Relaxed structures: P-3m1 Sm2O2Se(01-11) on P31c Si3N4(10-10)

3 cells of Sm2O2Se(01-11) on 2 of Si3N4(10-10), with [10-1-1] along [1-213]; the film is strained by +0.3% and −4.7% in the plane and +1.8% along its normal. The learned potential PET-MAD placed the film on the substrate, for up to three pairs of terminations. DFT then relaxed up to 6 Å on each side of the interface, with the rest of the substrate held and the rest of the film rigid, and the same atoms of each slab alone.

The interface (96 N, 36 O, 18 Se, 72 Si and 36 Sm atoms), relaxed in r2SCAN+rVV10:
258
Lattice="5.6136 7.7442 0 -5.6136 7.7442 0 0 0 50.4" pbc="T T F"
Si -0.043 0.753 6.567
Si -0.043 8.497 6.567
N -4.016 8.797 6.709
N 1.598 8.797 6.709
N 2.188 3.832 6.844
N 2.188 11.576 6.844
N -1.338 9.376 7.039
N 4.275 9.376 7.039
N 0.08 6.882 7.058
N 0.08 14.626 7.058
Si -2.974 10.081 7.191
Si 2.639 10.081 7.191
N -2.663 6.314 7.415
N 2.951 6.314 7.415
Si -3.933 7.311 7.669
Si 1.681 7.311 7.669
Si -2.955 4.718 8.159
Si 2.658 4.718 8.159
Si -1.159 6.425 8.178
Si 4.455 6.425 8.178
N -1.267 4.861 8.854
Si -1.208 9.325 8.857
Si 4.406 9.325 8.857
N -1.267 12.605 8.854
N -2.721 10.049 9.008
N 2.893 10.049 9.008
N 0.167 2.43 9.346
N -4.028 7.73 9.339
N 1.585 7.73 9.339
N 0.167 10.174 9.346
N -1.152 7.704 9.352
N 4.462 7.704 9.352
N 1.467 4.974 9.472
N 1.467 12.718 9.472
Si -0.031 4.106 9.784
Si -0.031 11.85 9.784
Si -4.014 9.356 9.87
Si 1.6 9.355 9.87
Si -3.997 6.413 10.422
Si 1.617 6.413 10.422
Si -1.172 7.4 11.025
Si 4.442 7.4 11.025
N -2.595 6.502 11.421
N 0.223 6.506 11.444
N 3.018 6.502 11.421
N 0.223 14.25 11.444
N -0.316 3.872 11.516
N -0.316 11.616 11.516
N -4.083 9.431 11.591
N 1.53 9.431 11.591
N -1.277 8.902 11.896
N 4.337 8.902 11.896
Si -0.001 2.301 12.167
Si -0.001 10.045 12.167
Si -0.001 5.221 12.551
Si -0.001 12.966 12.551
Si -2.808 9.093 12.716
Si 2.806 9.093 12.716
Si -2.808 6.173 13.1
Si 2.806 6.173 13.1
N 1.53 5.03 13.371
N 1.53 12.774 13.371
N -1.277 5.559 13.676
N -1.277 13.303 13.676
N -3.123 7.744 13.751
N 2.491 7.744 13.751
N 0.218 2.664 13.853
N -2.589 10.372 13.874
N 0.218 10.409 13.853
N 3.025 10.372 13.874
Si 1.64 3.558 14.287
Si 1.64 11.303 14.287
Si -1.166 2.557 14.865
Si -1.166 10.301 14.865
Si -1.166 5.501 15.409
Si -2.808 7.966 15.437
Si 2.806 7.966 15.437
Si -1.166 13.245 15.409
N -1.277 8.772 15.682
N 4.337 8.772 15.682
N -1.163 3.872 15.987
N 1.644 3.872 15.987
N -2.589 6.324 15.966
N 0.218 6.324 16.008
N 3.025 6.324 15.966
N -1.163 11.616 15.987
N 1.644 11.616 15.987
N 0.218 14.068 16.008
N -4.083 8.772 16.292
N 1.53 8.772 16.292
Si -0.001 0.222 16.536
Si -0.001 7.966 16.536
Si -3.973 5.501 16.565
Si 1.64 5.501 16.565
Si 1.64 2.557 17.108
Si 1.64 10.301 17.108
Si -1.166 3.558 17.686
Si -1.166 11.303 17.686
N 0.218 2.628 18.1
N -2.589 10.409 18.121
N 0.218 10.372 18.1
N 3.024 10.409 18.121
N -0.316 7.744 18.222
N 5.298 7.744 18.222
N 1.53 5.559 18.298
N 1.53 13.303 18.298
N -1.277 5.03 18.603
N -1.277 12.774 18.603
Si -0.001 6.173 18.873
Si -0.001 13.917 18.873
Si -0.001 1.349 19.257
Si -0.001 9.093 19.257
Si -2.808 5.221 19.423
Si 2.806 5.221 19.423
Si -2.808 10.045 19.807
Si 2.806 10.045 19.807
N -4.083 8.902 20.077
N 1.53 8.902 20.077
N -1.242 1.734 20.387
N -1.271 9.447 20.36
N 2.526 3.889 20.506
N 3.035 6.509 20.537
N 2.512 11.639 20.496
N -2.583 6.486 20.566
N 0.213 6.476 20.556
N 0.207 14.253 20.562
Si -3.978 7.403 20.971
Si 1.631 7.388 20.95
Si -1.177 6.38 21.575
Si 4.421 6.442 21.574
Si -1.172 1.659 22.117
Si -1.204 9.369 22.072
Si -2.843 4.143 22.232
Si 2.785 4.123 22.236
N -1.33 4.979 22.623
N -3.966 7.731 22.641
N -1.212 7.734 22.595
N 1.638 7.702 22.618
N 4.388 7.773 22.642
N -2.616 10.19 22.647
N 3.006 10.211 22.583
N -1.355 12.772 22.577
N 0.109 10.108 22.839
N 0.105 2.348 23.049
Si 1.634 9.358 23.037
N 1.546 4.869 23.196
Si -3.969 9.341 23.195
N 1.541 12.657 23.201
Si 1.643 6.463 23.841
Si -0.1 4.674 23.942
Si -3.968 6.506 23.873
Si -0.154 12.536 23.879
Si -1.146 7.312 24.244
Si 4.403 7.385 24.329
N 0.125 6.314 24.642
Si -0.09 10.082 24.624
N 0.1 14.13 24.615
Si -0.103 2.244 24.847
N 1.54 9.532 24.751
N 2.837 6.943 24.968
N -2.704 6.962 24.957
N -4.055 9.364 24.968
N -1.05 8.787 25.149
N -0.574 11.539 25.174
N 4.301 8.852 25.263
N -0.386 3.771 25.371
Si -2.696 8.591 25.6
Si 2.614 8.582 25.556
O 1.983 8.653 27.099
O -2.412 8.766 27.213
O -0.094 0.95 27.677
Sm -0.165 7.632 27.73
Se -2.03 5.394 28.097
Se 1.714 5.397 28.062
Sm -0.148 3.096 28.21
Sm 3.716 7.59 28.177
Sm -2.057 10.909 28.247
Sm 1.74 10.872 28.242
Se -0.138 13.08 28.232
Sm -3.981 7.582 28.288
O -0.151 9.697 28.81
O 3.509 9.8 29.114
O -3.818 9.839 29.203
O -0.153 7.254 30.134
O 3.585 7.223 30.388
O -3.89 7.216 30.476
Sm -1.977 6.152 31.083
Sm 1.682 6.156 31.057
Se -0.157 3.858 31.21
Se -2.007 11.599 31.199
Se 1.705 11.588 31.179
Sm -0.164 13.891 31.167
Sm -0.151 9.275 31.261
Sm -3.881 9.338 31.433
Sm 3.573 9.325 31.394
O -0.171 0.518 32.209
O -1.954 8.236 32.169
O 1.666 8.229 32.154
O -2.024 5.688 33.397
O 1.718 5.688 33.397
O -0.153 13.432 33.397
Sm -0.153 4.639 34.19
Sm -2.024 12.383 34.19
Sm 1.718 12.383 34.19
Se -3.894 10.085 34.329
Se -0.152 10.085 34.329
Se 3.591 10.085 34.329
Sm -2.024 7.787 34.466
Sm 1.719 7.787 34.466
Sm 5.461 7.787 34.466
O -3.895 6.738 35.26
O -0.152 6.738 35.26
O 3.59 6.738 35.26
O -0.153 4.185 36.506
O -2.024 11.929 36.506
O 1.718 11.929 36.506
Sm -2.024 3.136 37.299
Sm 1.718 3.136 37.299
Sm -0.153 10.88 37.299
Se -0.152 0.838 37.438
Se -2.023 8.582 37.438
Se 1.719 8.582 37.438
Sm -3.895 6.284 37.575
Sm -0.152 6.284 37.575
Sm 3.59 6.284 37.575
O -2.024 5.235 38.369
O 1.719 5.235 38.369
O -0.152 12.98 38.369
O 1.719 2.709 39.524
O -0.152 10.454 39.524
O 3.591 10.454 39.524
Sm -0.152 1.69 40.246
Sm -2.023 9.434 40.246
Sm 1.719 9.434 40.246
Se -3.896 7.097 40.389
Se -0.153 7.097 40.389
Se 3.589 7.097 40.389
Sm -2.024 4.78 40.596
Sm 1.718 4.78 40.596
Sm -0.153 12.524 40.596
O -0.152 3.745 41.32
O -2.023 11.49 41.32
O 1.72 11.49 41.32
O -0.155 1.169 42.403
O -2.026 8.913 42.403
O 1.716 8.913 42.403
Sm -3.898 7.938 43.143
Sm -0.156 7.938 43.143
Sm 3.587 7.938 43.143
Sm -0.154 3.206 43.508
Sm -2.025 10.95 43.508
Sm 1.717 10.95 43.508
Se -2.023 5.651 43.6
Se 1.72 5.651 43.6
Se -0.152 13.395 43.6
O -3.896 9.942 44.102
O -0.154 9.942 44.102
O 3.589 9.942 44.102

The strained slab of P-3m1 Sm2O2Se(01-11) alone (36 O, 18 Se and 36 Sm atoms), relaxed in r2SCAN+rVV10:
90
Lattice="5.6136 7.7442 0 -5.6136 7.7442 0 0 0 30.24" pbc="T T F"
O -0.14 1.153 6.587
O -2.011 8.898 6.587
O 1.732 8.898 6.587
Se -2.011 5.429 7.166
Se 1.732 5.429 7.166
Sm -3.882 7.835 7.239
Sm -0.139 7.835 7.239
Sm 3.603 7.835 7.239
Se -0.139 13.173 7.166
Sm -0.139 3.162 7.615
Sm -2.011 10.906 7.615
Sm 1.732 10.906 7.615
O -3.882 9.876 8.416
O -0.14 9.876 8.416
O 3.603 9.876 8.416
O -3.882 7.292 9.51
O -0.139 7.292 9.51
O 3.603 7.292 9.51
Sm -2.01 6.224 10.293
Sm 1.732 6.224 10.293
Sm -0.139 13.969 10.293
Se -0.139 3.933 10.486
Se -2.01 11.677 10.485
Se 1.732 11.677 10.485
Sm -3.882 9.36 10.643
Sm -0.139 9.36 10.643
Sm 3.603 9.36 10.643
O -0.139 0.541 11.411
O -2.011 8.286 11.411
O 1.732 8.286 11.411
O -2.011 5.76 12.633
O 1.732 5.76 12.633
O -0.14 13.505 12.633
Sm -0.14 4.711 13.426
Sm -2.011 12.455 13.426
Sm 1.731 12.455 13.426
Se 1.733 2.413 13.565
Se -0.139 10.157 13.565
Se 3.604 10.157 13.565
Sm -2.01 7.86 13.703
Sm 1.732 7.86 13.703
Sm 5.474 7.86 13.703
O -3.882 6.811 14.496
O -0.139 6.811 14.496
O 3.603 6.811 14.496
O -0.14 4.257 15.742
O -2.011 12.002 15.742
O 1.731 12.002 15.742
Sm -2.011 3.208 16.535
Sm 1.731 3.208 16.535
Sm -0.14 10.952 16.535
Se -0.139 0.91 16.674
Se -2.01 8.654 16.674
Se 1.733 8.654 16.674
Sm -3.882 6.357 16.812
Sm -0.139 6.357 16.812
Sm 3.603 6.357 16.812
O -2.01 5.308 17.605
O 1.732 5.308 17.605
O -0.139 13.052 17.605
O -2.01 2.782 18.76
O 1.733 2.782 18.76
O -0.139 10.526 18.76
Sm -0.139 1.762 19.482
Sm -2.01 9.506 19.482
Sm 1.732 9.506 19.482
Se -3.882 7.17 19.625
Se -0.14 7.17 19.625
Se 3.602 7.17 19.625
Sm -2.011 4.852 19.832
Sm 1.731 4.852 19.832
Sm -0.14 12.596 19.832
O -0.138 3.818 20.556
O -2.01 11.562 20.556
O 1.733 11.562 20.556
O -0.142 1.241 21.639
O -2.013 8.985 21.639
O 1.729 8.985 21.639
Sm -3.885 8.01 22.38
Sm -0.143 8.01 22.38
Sm 3.6 8.01 22.38
Sm -0.141 3.279 22.744
Sm -2.012 11.023 22.744
Sm 1.73 11.023 22.744
Se -2.01 5.723 22.837
Se 1.733 5.723 22.837
Se -0.138 13.467 22.837
O -3.883 10.015 23.338
O -0.14 10.015 23.338
O 3.602 10.015 23.338

The interface (96 N, 36 O, 18 Se, 72 Si and 36 Sm atoms), relaxed in r2SCAN+rVV10:
258
Lattice="5.6136 7.7442 0 -5.6136 7.7442 0 0 0 51.84" pbc="T T F"
N 0.843 6.242 6.81
N 0.843 13.987 6.81
N -4.096 9.035 6.993
N 1.518 9.035 6.993
N -2.829 3.973 7.391
N 2.784 3.973 7.391
Si -4.936 7.752 7.501
Si 0.678 7.752 7.501
Si -3.775 5.329 7.693
Si 1.839 5.329 7.693
Si 1.753 2.566 8.002
Si 1.753 10.31 8.002
Si -1.454 3.574 8.66
Si -1.454 11.318 8.66
N 0.137 2.799 8.898
N 0.137 10.543 8.898
N -0.168 7.744 9.043
N 5.445 7.744 9.043
N -2.599 10.151 9.2
N 3.015 10.151 9.2
N 1.544 5.553 9.367
N 1.544 13.297 9.367
N -1.34 5.07 9.565
N -1.34 12.814 9.565
Si -0.017 6.179 9.82
Si -0.017 13.924 9.82
Si -0.034 1.431 10.088
Si -0.034 9.175 10.088
Si -2.817 5.232 10.483
Si 2.796 5.232 10.483
Si -2.828 9.982 10.85
Si 2.785 9.982 10.85
N -4.171 8.925 11.062
N 1.443 8.925 11.062
N -1.266 9.395 11.349
N 4.348 9.395 11.349
N 2.494 3.848 11.454
N 0.181 6.541 11.508
N 2.494 11.592 11.454
N 0.181 14.285 11.508
N -2.62 6.516 11.603
N 2.994 6.516 11.603
Si -4.027 7.454 11.964
Si 1.587 7.454 11.964
Si -1.166 6.429 12.55
Si 4.447 6.429 12.55
Si -1.166 1.629 13.093
Si -2.808 4.094 13.122
Si 2.806 4.094 13.122
Si -1.166 9.373 13.093
N -1.277 4.9 13.366
N -1.277 12.644 13.366
N 0.218 2.452 13.692
N -3.97 7.744 13.671
N -1.163 7.744 13.671
N 1.644 7.744 13.671
N 4.45 7.744 13.671
N -2.589 10.196 13.65
N 0.218 10.196 13.692
N 3.024 10.196 13.65
N 1.53 4.9 13.976
N 1.53 12.644 13.976
Si -0.001 4.094 14.221
Si -3.973 9.373 14.249
Si 1.64 9.373 14.249
Si -0.001 11.838 14.221
Si -3.973 6.429 14.793
Si 1.64 6.429 14.793
Si -1.166 7.431 15.371
Si 4.447 7.431 15.371
N -2.589 6.536 15.805
N 0.218 6.5 15.784
N 3.024 6.536 15.805
N 0.218 14.244 15.784
N -0.316 3.872 15.907
N -0.316 11.616 15.907
N -4.083 9.431 15.982
N 1.53 9.431 15.982
N -1.277 8.902 16.287
N 4.337 8.902 16.287
Si -0.001 2.301 16.558
Si -0.001 10.045 16.558
Si -0.001 5.221 16.942
Si -0.001 12.966 16.942
Si -2.808 9.093 17.107
Si 2.806 9.093 17.107
Si -2.808 6.173 17.491
Si 2.806 6.173 17.491
N 1.53 5.03 17.762
N 1.53 12.774 17.762
N -1.277 5.559 18.067
N -3.123 7.744 18.142
N 2.491 7.744 18.142
N -1.277 13.303 18.067
N 0.218 2.664 18.244
N 0.218 10.409 18.244
N -2.589 10.372 18.265
N 3.025 10.372 18.265
Si 1.64 3.558 18.678
Si 1.64 11.303 18.678
Si -1.166 2.557 19.256
Si -1.166 10.301 19.256
Si -1.166 5.501 19.8
Si -2.808 7.966 19.828
Si 2.806 7.966 19.828
Si -1.166 13.245 19.8
N -1.277 8.772 20.073
N 4.337 8.772 20.073
N -1.163 3.872 20.378
N 1.644 3.872 20.378
N -2.589 6.324 20.357
N 0.218 6.324 20.399
N 3.025 6.324 20.357
N -1.163 11.616 20.378
N 1.644 11.616 20.378
N 0.218 14.068 20.399
N -4.083 8.772 20.683
N 1.53 8.772 20.683
Si -0.001 0.222 20.927
Si -0.001 7.966 20.927
Si -3.973 5.501 20.956
Si 1.64 5.501 20.956
Si 1.603 2.568 21.497
Si 1.608 10.312 21.494
Si -1.245 3.582 22.084
Si -1.249 11.33 22.083
N 0.156 10.385 22.437
N 0.156 2.638 22.456
N -0.305 7.713 22.593
N 5.312 7.717 22.614
N -2.668 10.442 22.552
N 2.953 10.439 22.553
N 1.54 5.504 22.694
N 1.524 13.263 22.709
N -1.379 5.053 22.979
N -1.375 12.796 22.987
Si -0.024 6.093 23.173
Si -0.035 13.844 23.223
Si -0.036 1.362 23.587
Si -0.034 9.102 23.55
Si -2.854 5.283 23.961
Si 2.765 5.265 23.968
Si -2.845 10.095 24.245
Si 2.767 10.113 24.247
N -4.167 8.969 24.522
N 1.454 8.976 24.486
N -1.305 9.415 24.653
N 4.31 9.445 24.708
N 0.227 6.241 24.813
N 0.185 13.981 24.893
N 2.674 3.886 25.061
N -2.679 6.666 25.122
N 2.934 6.654 25.137
N 2.622 11.646 25.057
Si 1.353 7.44 25.332
Si -4.268 7.444 25.4
Si -1.045 6.484 25.968
Si 4.498 6.477 26.06
Si -0.799 9.306 26.26
Si -0.935 1.521 26.354
N 0.018 7.869 26.515
N -0.025 0.122 26.623
Si -2.424 4.086 26.765
Si -2.456 11.719 26.81
N -1.254 5.27 27.054
N -1.724 2.567 27.32
N -1.453 10.374 27.265
N -1.489 13.106 27.266
O 1.846 3.906 27.768
O 1.998 12.074 27.88
Se -3.342 7.915 29.056
Sm 0.413 13.388 29.085
Sm 0.438 2.76 29.431
Sm 2.366 5.704 29.356
Sm -1.379 5.76 29.409
Sm 2.331 10.159 29.391
Se 0.551 7.9 29.452
Se 4.245 7.956 29.467
Sm -1.365 9.978 29.682
O 0.435 11.333 30.102
O -1.707 3.642 30.234
O 0.502 4.818 30.157
O -2.689 11.513 30.38
O 0.507 13.832 31.375
O -1.488 6.224 31.649
O 2.437 6.217 31.652
Se 0.516 1.832 32.296
Sm 0.498 7.166 32.349
Sm 4.276 7.218 32.332
Sm -3.325 7.205 32.353
Se 2.355 9.515 32.43
Se -1.392 9.467 32.528
Sm 0.486 11.796 32.523
Sm -1.392 4.09 32.556
Sm 2.384 4.117 32.585
O -3.314 5.123 33.398
O 0.472 5.116 33.42
O -1.31 12.873 33.408
O -3.254 7.677 34.633
O 0.488 7.677 34.633
O 4.231 7.677 34.633
Sm 0.488 0.982 35.427
Sm -1.383 8.726 35.427
Sm 2.359 8.726 35.427
Se -1.382 3.28 35.566
Se 2.361 3.28 35.566
Se 0.489 11.024 35.566
Sm -3.254 5.578 35.703
Sm 0.489 5.578 35.703
Sm -1.383 13.322 35.703
O -1.383 6.627 36.497
O 2.36 6.627 36.497
O 0.489 14.371 36.497
O 0.488 1.436 37.743
O -1.383 9.18 37.743
O 2.36 9.18 37.743
Sm -1.383 2.485 38.536
Sm -3.254 10.229 38.536
Sm 0.488 10.229 38.536
Se -3.253 4.783 38.675
Se 0.489 4.783 38.675
Se -1.382 12.527 38.675
Sm -5.125 7.081 38.812
Sm -1.383 7.081 38.812
Sm 2.36 7.081 38.812
O -3.254 8.13 39.606
O 0.489 8.13 39.606
O 4.231 8.13 39.606
O -1.382 2.912 40.761
O -3.253 10.656 40.761
O 0.489 10.656 40.761
Sm 0.489 3.931 41.483
Sm -1.382 11.675 41.483
Sm 2.36 11.676 41.483
Se -1.383 6.268 41.626
Se 2.359 6.268 41.626
Se 0.488 14.012 41.626
Sm -3.254 8.585 41.833
Sm 0.488 8.585 41.833
Sm 4.23 8.585 41.833
O 0.489 1.875 42.557
O -1.382 9.62 42.557
O 2.361 9.62 42.557
O 0.486 4.452 43.64
O -1.385 12.196 43.64
O 2.357 12.196 43.64
Sm -1.386 5.427 44.38
Sm 2.357 5.427 44.38
Sm 0.485 13.171 44.38
Sm 0.487 2.415 44.745
Sm -1.384 10.159 44.745
Sm 2.358 10.159 44.745
Se -3.253 7.714 44.837
Se 0.49 7.714 44.837
Se 4.232 7.714 44.837
O -1.384 3.423 45.339
O 2.359 3.423 45.339
O 0.488 11.167 45.339
